Relaxed structures from a DFT study of Y on Mo's site at the 1/2⟨111⟩ edge dislocation in Mo (Im-3m)

They can include metastable forms and reference structures, such as a clean host or a free molecule. Learned potentials proposed many of the starting structures, and made any amorphous part.

The defect in the dipole's cell (Mo608Y), relaxed in PBEsol with the first 432 atoms held:
609
Lattice="39.4671 0 0 0.48 30.9928 -2.5555 0 0 7.6665" pbc="T T T"
Mo 0.737 15.525 -1.279
Mo 19.166 15.548 -1.276
Mo 3.352 15.666 -1.283
Mo 16.553 15.688 -1.271
Mo 5.978 15.79 -1.285
Mo 13.926 15.808 -1.269
Mo 8.623 15.868 -1.281
Mo 11.278 15.875 -1.274
Mo 19.305 20.083 -1.265
Mo 3.249 20.169 -1.292
Mo 16.651 20.191 -1.264
Mo 5.921 20.255 -1.288
Mo 8.605 20.305 -1.281
Mo 11.294 20.31 -1.274
Mo 13.979 20.27 -1.267
Mo 3.116 24.606 -1.279
Mo 16.776 24.633 -1.279
Mo 5.853 24.684 -1.278
Mo 8.585 24.732 -1.278
Mo 11.314 24.739 -1.277
Mo 14.043 24.704 -1.277
Mo 19.711 28.874 -1.284
Mo 2.982 28.958 -1.275
Mo 16.897 29.002 -1.282
Mo 5.782 29.067 -1.276
Mo 8.563 29.141 -1.276
Mo 14.105 29.103 -1.283
Mo 11.332 29.156 -1.281
Mo 7.921 9.15 -0.061
Mo 0.536 0.027 -0.001
Mo 17.433 0.123 -0.001
Mo 3.369 0.162 -0.002
Mo 6.193 0.287 -0.003
Mo 14.602 0.259 -0.001
Mo 8.998 0.365 -0.001
Mo 11.792 0.355 -0.001
Mo 26 4.092 0.002
Mo 28.751 4.053 -0.001
Mo 31.499 4.063 -0.003
Mo 34.255 4.121 -0.004
Mo 23.237 4.174 0.003
Mo 37.024 4.211 -0.005
Mo 0.342 4.321 -0.009
Mo 20.457 4.281 0.006
Mo 3.151 4.448 -0.015
Mo 17.654 4.41 0.012
Mo 6.005 4.602 -0.018
Mo 14.806 4.567 0.015
Mo 11.882 4.737 0
Mo 8.942 4.756 -0.001
Mo 26.061 8.509 -0.007
Mo 28.769 8.474 -0.003
Mo 31.477 8.481 0.001
Mo 34.185 8.527 0.005
Mo 23.36 8.578 -0.009
Mo 36.887 8.604 0.007
Mo 20.668 8.673 -0.008
Mo 39.581 8.703 0.005
Mo 2.783 8.817 0
Mo 17.996 8.785 -0.003
Mo 15.368 8.926 0.015
Mo 5.402 8.957 -0.021
Mo 10.372 9.237 0.008
Mo 28.786 12.909 -0.006
Mo 31.459 12.915 0.003
Mo 26.12 12.958 -0.013
Mo 34.122 12.977 0.009
Mo 23.472 13.054 -0.015
Mo 36.768 13.08 0.011
Mo 20.845 13.179 -0.012
Mo 39.395 13.207 0.009
Mo 2.541 13.349 0.006
Mo 18.233 13.32 -0.008
Mo 5.145 13.5 0.004
Mo 15.631 13.474 -0.004
Mo 7.76 13.626 0.002
Mo 13.021 13.609 -0.001
Mo 10.391 13.67 0
Mo 20.969 17.727 0.007
Mo 39.271 17.75 -0.011
Mo 2.426 17.883 -0.013
Mo 18.353 17.864 0.012
Mo 5.066 17.995 -0.012
Mo 15.719 17.981 0.014
Mo 7.724 18.072 -0.007
Mo 10.396 18.096 0.002
Mo 13.065 18.064 0.01
Mo 2.286 22.367 -0.008
Mo 15.813 22.448 0.007
Mo 18.508 22.36 0.006
Mo 4.986 22.452 -0.007
Mo 7.693 22.509 -0.004
Mo 10.401 22.529 0.001
Mo 13.109 22.507 0.004
Mo 2.124 26.756 0.004
Mo 18.688 26.756 -0.007
Mo 4.898 26.854 0.002
Mo 7.657 26.924 0.001
Mo 10.407 26.95 0
Mo 13.156 26.926 -0.003
Mo 15.914 26.857 -0.004
Mo 21.696 30.924 -0.001
Mo 38.594 30.931 -0.001
Mo 12.836 9.119 0.058
Mo 4.847 6.682 1.25
Mo 7.726 6.818 1.226
Mo 22.242 2.038 1.281
Mo 36.157 2.006 1.274
Mo 38.969 2.127 1.272
Mo 19.421 2.17 1.283
Mo 2.33 2.26 1.269
Mo 16.58 2.319 1.285
Mo 5.179 2.408 1.269
Mo 8.033 2.543 1.271
Mo 13.721 2.477 1.281
Mo 10.875 2.571 1.279
Mo 25.12 6.316 1.276
Mo 27.85 6.268 1.276
Mo 30.578 6.262 1.276
Mo 33.309 6.298 1.277
Mo 22.385 6.396 1.278
Mo 36.044 6.367 1.277
Mo 19.643 6.496 1.283
Mo 38.785 6.46 1.275
Mo 2.066 6.567 1.267
Mo 16.886 6.612 1.296
Mo 14.068 6.742 1.31
Mo 11.056 6.852 1.3
Mo 27.882 10.699 1.27
Mo 30.571 10.69 1.277
Mo 33.258 10.725 1.284
Mo 22.534 10.842 1.262
Mo 25.2 10.752 1.264
Mo 35.934 10.801 1.29
Mo 38.594 10.906 1.29
Mo 1.764 11.03 1.288
Mo 19.887 10.957 1.265
Mo 17.268 11.093 1.27
Mo 4.369 11.178 1.281
Mo 14.681 11.264 1.281
Mo 6.945 11.353 1.271
Mo 12.107 11.42 1.286
Mo 9.524 11.462 1.274
Mo 22.646 15.356 1.27
Mo 38.463 15.43 1.279
Mo 20.036 15.499 1.276
Mo 1.608 15.573 1.275
Mo 17.425 15.642 1.284
Mo 4.225 15.71 1.271
Mo 6.857 15.822 1.271
Mo 14.804 15.772 1.287
Mo 9.509 15.879 1.276
Mo 12.163 15.86 1.284
Mo 1.477 20.097 1.264
Mo 4.138 20.201 1.263
Mo 14.872 20.248 1.29
Mo 17.538 20.157 1.291
Mo 6.814 20.276 1.27
Mo 9.502 20.311 1.276
Mo 12.19 20.302 1.284
Mo 4.029 24.635 1.277
Mo 17.689 24.604 1.276
Mo 6.765 24.704 1.276
Mo 9.495 24.739 1.278
Mo 12.223 24.732 1.278
Mo 14.953 24.684 1.278
Mo 1.106 28.876 1.282
Mo 3.917 28.997 1.28
Mo 17.833 28.961 1.272
Mo 6.712 29.097 1.28
Mo 12.255 29.145 1.275
Mo 15.033 29.074 1.272
Mo 9.486 29.154 1.278
Mo 37.95 4.246 2.55
Mo 1.275 4.361 2.545
Mo 4.096 4.495 2.539
Mo 6.971 4.659 2.537
Mo 26.964 8.493 2.55
Mo 21.564 8.639 2.547
Mo 24.26 8.552 2.547
Mo 6.254 9.014 2.521
Mo 8.748 9.203 2.507
Mo 27.007 12.936 2.544
Mo 24.353 13.019 2.54
Mo 21.718 13.135 2.542
Mo 19.102 13.271 2.546
Mo 0.676 17.796 2.544
Mo 3.303 17.923 2.542
Mo 5.95 18.025 2.544
Mo 3.185 22.398 2.547
Mo 5.887 22.475 2.549
Mo 19.617 26.718 2.547
Mo 1.48 0.072 2.554
Mo 18.378 0.075 2.554
Mo 4.312 0.206 2.554
Mo 15.544 0.216 2.554
Mo 7.13 0.321 2.553
Mo 12.727 0.331 2.556
Mo 9.93 0.373 2.554
Mo 24.16 4.143 2.558
Mo 26.917 4.074 2.557
Mo 29.666 4.051 2.554
Mo 32.417 4.078 2.552
Mo 35.176 4.148 2.552
Mo 21.386 4.243 2.561
Mo 18.592 4.365 2.566
Mo 15.761 4.51 2.57
Mo 12.871 4.684 2.567
Mo 9.923 4.78 2.555
Mo 29.671 8.472 2.554
Mo 32.38 8.492 2.558
Mo 35.087 8.55 2.561
Mo 37.787 8.635 2.562
Mo 1.008 8.739 2.56
Mo 18.882 8.746 2.551
Mo 3.665 8.86 2.552
Mo 16.235 8.876 2.562
Mo 13.665 9.045 2.599
Mo 11.18 9.222 2.593
Mo 29.677 12.905 2.552
Mo 32.348 12.93 2.561
Mo 35.006 13.008 2.566
Mo 37.646 13.12 2.566
Mo 0.801 13.253 2.564
Mo 3.409 13.399 2.561
Mo 16.498 13.422 2.551
Mo 6.015 13.547 2.559
Mo 13.892 13.569 2.553
Mo 8.635 13.652 2.557
Mo 11.269 13.661 2.556
Mo 19.227 17.82 2.566
Mo 16.6 17.945 2.569
Mo 13.952 18.041 2.567
Mo 8.614 18.086 2.55
Mo 11.287 18.092 2.56
Mo 19.405 22.326 2.561
Mo 16.712 22.421 2.562
Mo 8.596 22.52 2.553
Mo 11.304 22.526 2.557
Mo 14.012 22.491 2.56
Mo 3.05 26.791 2.558
Mo 16.837 26.826 2.55
Mo 5.819 26.882 2.557
Mo 8.574 26.938 2.556
Mo 11.323 26.948 2.554
Mo 14.074 26.907 2.552
Mo 39.539 30.976 2.555
Mo 23.177 1.997 3.836
Mo 37.092 2.045 3.829
Mo 20.364 2.124 3.837
Mo 0.443 2.17 3.827
Mo 3.277 2.308 3.824
Mo 17.53 2.267 3.84
Mo 14.674 2.425 3.839
Mo 6.132 2.458 3.825
Mo 8.98 2.568 3.826
Mo 11.822 2.555 3.837
Mo 26.031 6.296 3.831
Mo 28.759 6.262 3.831
Mo 31.488 6.269 3.831
Mo 34.22 6.318 3.832
Mo 23.297 6.366 3.832
Mo 36.957 6.397 3.832
Mo 0.233 6.494 3.828
Mo 20.558 6.461 3.835
Mo 2.987 6.605 3.816
Mo 17.809 6.572 3.845
Mo 5.788 6.724 3.801
Mo 8.73 6.847 3.791
Mo 26.093 10.73 3.821
Mo 28.778 10.691 3.827
Mo 31.467 10.697 3.834
Mo 34.152 10.747 3.842
Mo 23.421 10.809 3.817
Mo 36.823 10.834 3.845
Mo 20.767 10.916 3.819
Mo 39.476 10.945 3.845
Mo 18.138 11.045 3.824
Mo 2.636 11.076 3.842
Mo 5.231 11.236 3.833
Mo 15.54 11.203 3.832
Mo 7.805 11.399 3.826
Mo 12.967 11.376 3.841
Mo 10.387 11.468 3.835
Mo 23.518 15.311 3.824
Mo 36.719 15.337 3.837
Mo 20.905 15.451 3.829
Mo 39.334 15.478 3.833
Mo 2.48 15.62 3.828
Mo 18.296 15.595 3.837
Mo 15.679 15.732 3.841
Mo 5.101 15.752 3.825
Mo 7.739 15.848 3.828
Mo 13.045 15.837 3.841
Mo 10.394 15.881 3.835
Mo 2.362 20.134 3.819
Mo 18.423 20.121 3.846
Mo 5.028 20.23 3.821
Mo 15.762 20.221 3.846
Mo 7.709 20.293 3.827
Mo 10.398 20.313 3.834
Mo 13.085 20.288 3.841
Mo 2.202 24.575 3.833
Mo 18.602 24.572 3.83
Mo 4.942 24.661 3.832
Mo 7.675 24.72 3.832
Mo 10.405 24.741 3.833
Mo 13.133 24.72 3.833
Mo 15.864 24.66 3.832
Mo 2.045 28.918 3.836
Mo 18.771 28.919 3.827
Mo 4.851 29.034 3.835
Mo 15.964 29.04 3.828
Mo 7.638 29.122 3.835
Mo 13.179 29.128 3.829
Mo 10.409 29.159 3.832
Mo 15.018 6.695 3.86
Mo 12.106 6.833 3.881
Mo 19.324 0.027 5.11
Mo 2.425 0.117 5.11
Mo 5.254 0.248 5.109
Mo 16.488 0.17 5.109
Mo 8.065 0.348 5.109
Mo 13.663 0.298 5.111
Mo 10.86 0.369 5.109
Mo 25.081 4.116 5.113
Mo 27.834 4.061 5.111
Mo 30.582 4.054 5.108
Mo 33.335 4.097 5.107
Mo 22.313 4.207 5.115
Mo 36.099 4.179 5.106
Mo 19.526 4.322 5.119
Mo 38.878 4.283 5.103
Mo 2.211 4.403 5.099
Mo 5.047 4.546 5.093
Mo 16.71 4.458 5.126
Mo 13.843 4.626 5.127
Mo 7.948 4.712 5.099
Mo 10.895 4.772 5.108
Mo 25.16 8.528 5.103
Mo 27.866 8.482 5.106
Mo 30.574 8.474 5.11
Mo 33.283 8.508 5.114
Mo 22.462 8.607 5.102
Mo 35.988 8.576 5.117
Mo 19.774 8.708 5.104
Mo 38.685 8.668 5.117
Mo 1.898 8.776 5.114
Mo 17.114 8.829 5.112
Mo 4.54 8.907 5.101
Mo 14.512 8.981 5.139
Mo 7.095 9.082 5.061
Mo 9.574 9.234 5.087
Mo 27.895 12.919 5.101
Mo 30.568 12.907 5.111
Mo 25.235 12.986 5.096
Mo 33.236 12.951 5.118
Mo 35.888 13.042 5.121
Mo 22.594 13.093 5.096
Mo 19.972 13.224 5.099
Mo 38.521 13.163 5.121
Mo 1.672 13.3 5.119
Mo 4.277 13.45 5.115
Mo 17.365 13.37 5.104
Mo 14.762 13.523 5.107
Mo 6.886 13.59 5.114
Mo 12.146 13.64 5.111
Mo 9.513 13.667 5.112
Mo 1.55 17.84 5.099
Mo 20.099 17.774 5.12
Mo 17.478 17.906 5.124
Mo 4.184 17.96 5.098
Mo 14.837 18.013 5.123
Mo 6.836 18.051 5.101
Mo 9.504 18.094 5.109
Mo 12.177 18.081 5.118
Mo 1.388 22.334 5.103
Mo 4.085 22.426 5.103
Mo 17.611 22.392 5.118
Mo 6.79 22.494 5.105
Mo 9.499 22.527 5.11
Mo 12.207 22.519 5.113
Mo 14.913 22.471 5.117
Mo 1.196 26.72 5.116
Mo 3.974 26.824 5.113
Mo 17.761 26.792 5.105
Mo 6.739 26.905 5.112
Mo 9.491 26.947 5.111
Mo 12.239 26.94 5.108
Mo 14.993 26.884 5.107
Mo 20.75 30.972 5.11
Mo 12.011 9.179 5.168
Mo 6.746 6.771 6.35
Mo 21.304 2.08 6.392
Mo 38.03 2.085 6.383
Mo 1.385 2.214 6.382
Mo 18.477 2.218 6.394
Mo 4.227 2.357 6.38
Mo 15.628 2.372 6.396
Mo 7.084 2.505 6.384
Mo 12.77 2.521 6.391
Mo 9.927 2.575 6.386
Mo 24.209 6.34 6.387
Mo 26.94 6.28 6.386
Mo 29.668 6.26 6.387
Mo 32.398 6.281 6.387
Mo 35.132 6.341 6.387
Mo 21.472 6.427 6.389
Mo 37.871 6.428 6.387
Mo 1.149 6.53 6.381
Mo 18.727 6.533 6.397
Mo 3.913 6.644 6.367
Mo 15.956 6.653 6.412
Mo 13.098 6.794 6.433
Mo 9.837 6.851 6.375
Mo 26.987 10.712 6.378
Mo 29.674 10.688 6.385
Mo 32.363 10.709 6.392
Mo 24.31 10.779 6.374
Mo 35.044 10.772 6.399
Mo 21.649 10.878 6.373
Mo 37.71 10.868 6.401
Mo 0.888 10.987 6.401
Mo 19.011 11 6.377
Mo 3.505 11.125 6.396
Mo 16.403 11.146 6.383
Mo 6.089 11.297 6.385
Mo 13.826 11.325 6.396
Mo 8.665 11.438 6.381
Mo 11.248 11.452 6.396
Mo 21.775 15.403 6.383
Mo 37.592 15.383 6.391
Mo 29.688 19.496 -1.279
Mo 27.104 19.62 -1.291
Mo 32.292 19.567 -1.264
Mo 24.532 19.8 -1.276
Mo 34.849 19.764 -1.282
Mo 37.444 19.924 -1.289
Mo 21.934 19.952 -1.268
Mo 0.598 20.057 -1.293
Mo 27.864 24.184 -1.301
Mo 25.018 24.309 -1.297
Mo 34.316 24.279 -1.253
Mo 22.253 24.427 -1.291
Mo 37.098 24.397 -1.267
Mo 0.376 24.508 -1.276
Mo 19.511 24.536 -1.281
Mo 28.24 28.448 -1.29
Mo 31.102 28.437 -1.267
Mo 25.377 28.596 -1.291
Mo 33.95 28.553 -1.269
Mo 22.532 28.74 -1.288
Mo 36.808 28.703 -1.269
Mo 39.634 28.833 -1.274
Mo 31.429 24.118 -1.139
Mo 28.9 21.758 -0.058
Mo 28.799 17.321 0
Mo 31.442 17.327 -0.004
Mo 26.173 17.425 -0.002
Mo 34.068 17.442 -0.002
Mo 23.573 17.579 0.004
Mo 36.667 17.601 -0.008
Mo 26.414 21.965 -0.024
Mo 33.831 21.981 0.017
Mo 23.834 22.125 -0.002
Mo 36.419 22.14 -0.003
Mo 21.188 22.251 0.004
Mo 39.07 22.263 -0.007
Mo 30.14 26.205 -0.001
Mo 27.136 26.354 -0.014
Mo 33.143 26.362 0.011
Mo 24.285 26.507 -0.018
Mo 35.993 26.516 0.014
Mo 21.472 26.636 -0.012
Mo 38.806 26.643 0.009
Mo 30.144 30.623 -0.001
Mo 27.339 30.687 0
Mo 32.948 30.692 -0.002
Mo 24.522 30.793 -0.002
Mo 35.766 30.801 0
Mo 31.341 21.771 0.057
Mo 28.853 24.112 1.132
Mo 25.955 24.27 1.248
Mo 30.585 1.85 1.275
Mo 25.038 1.933 1.278
Mo 27.821 1.858 1.278
Mo 33.361 1.904 1.276
Mo 27.906 15.135 1.268
Mo 30.564 15.11 1.278
Mo 25.265 15.225 1.266
Mo 33.219 15.172 1.285
Mo 35.85 15.289 1.284
Mo 30.554 19.498 1.274
Mo 27.951 19.556 1.26
Mo 33.138 19.636 1.285
Mo 25.394 19.745 1.277
Mo 35.712 19.82 1.271
Mo 22.802 19.905 1.284
Mo 20.185 20.042 1.29
Mo 38.313 19.971 1.264
Mo 32.411 24.192 1.298
Mo 35.251 24.319 1.293
Mo 23.17 24.387 1.263
Mo 38.014 24.436 1.287
Mo 1.291 24.542 1.278
Mo 20.426 24.501 1.271
Mo 29.18 28.434 1.265
Mo 26.333 28.545 1.266
Mo 32.043 28.453 1.287
Mo 34.906 28.604 1.288
Mo 23.475 28.695 1.266
Mo 37.751 28.747 1.285
Mo 20.648 28.831 1.27
Mo 37.535 17.651 2.547
Mo 29.726 21.611 2.499
Mo 27.267 21.911 2.519
Mo 24.711 22.074 2.543
Mo 0.495 22.299 2.547
Mo 28.127 26.285 2.526
Mo 31.184 26.332 2.505
Mo 25.223 26.464 2.529
Mo 22.408 26.594 2.543
Mo 29.68 17.31 2.553
Mo 27.044 17.381 2.554
Mo 32.319 17.358 2.552
Mo 24.438 17.527 2.557
Mo 34.934 17.495 2.551
Mo 21.838 17.679 2.563
Mo 32.173 21.832 2.599
Mo 34.683 22.039 2.564
Mo 22.076 22.213 2.56
Mo 37.296 22.185 2.552
Mo 34.093 26.41 2.575
Mo 36.933 26.559 2.569
Mo 39.736 26.683 2.561
Mo 28.279 30.649 2.552
Mo 31.075 30.634 2.556
Mo 33.88 30.716 2.554
Mo 25.462 30.753 2.555
Mo 36.71 30.846 2.555
Mo 22.635 30.882 2.554
Mo 28.745 1.848 3.834
Mo 25.97 1.898 3.834
Mo 31.51 1.862 3.83
Mo 34.294 1.938 3.831
Mo 28.79 15.117 3.827
Mo 31.451 15.124 3.835
Mo 26.142 15.189 3.822
Mo 34.098 15.207 3.841
Mo 28.813 19.508 3.822
Mo 31.43 19.515 3.841
Mo 26.248 19.68 3.823
Mo 33.995 19.697 3.839
Mo 23.67 19.856 3.839
Mo 36.575 19.875 3.823
Mo 21.061 19.998 3.844
Mo 39.188 20.015 3.819
Y 30.139 24.061 3.832
Mo 26.873 24.22 3.783
Mo 24.101 24.35 3.812
Mo 21.338 24.465 3.826
Mo 38.931 24.473 3.837
Mo 30.141 28.433 3.832
Mo 27.278 28.5 3.814
Mo 33.005 28.508 3.849
Mo 24.429 28.645 3.821
Mo 35.855 28.653 3.842
Mo 21.589 28.786 3.824
Mo 38.694 28.791 3.839
Mo 33.397 24.229 3.878
Mo 36.167 24.36 3.85
Mo 27.922 17.348 5.11
Mo 30.562 17.312 5.109
Mo 33.197 17.395 5.108
Mo 25.306 17.476 5.111
Mo 35.802 17.548 5.106
Mo 22.706 17.629 5.116
Mo 38.404 17.701 5.101
Mo 28.07 21.821 5.062
Mo 32.976 21.926 5.141
Mo 25.565 22.023 5.096
Mo 35.539 22.089 5.118
Mo 22.958 22.17 5.11
Mo 38.179 22.226 5.103
Mo 20.297 22.288 5.116
Mo 32.153 26.291 5.136
Mo 26.186 26.4 5.088
Mo 35.055 26.474 5.133
Mo 23.344 26.55 5.093
Mo 37.869 26.601 5.12
Mo 20.542 26.678 5.101
Mo 29.212 30.633 5.108
Mo 26.407 30.71 5.11
Mo 32.008 30.653 5.111
Mo 23.578 30.839 5.109
Mo 34.826 30.76 5.11
Mo 37.653 30.889 5.11
Mo 30.515 21.615 5.168
Mo 29.097 26.329 5.16
Mo 29.665 1.843 6.388
Mo 26.895 1.877 6.391
Mo 32.435 1.881 6.385
Mo 24.11 1.964 6.389
Mo 35.222 1.97 6.387
Mo 29.678 15.107 6.384
Mo 32.335 15.146 6.394
Mo 27.022 15.158 6.378
Mo 34.975 15.245 6.396
Mo 24.39 15.266 6.379
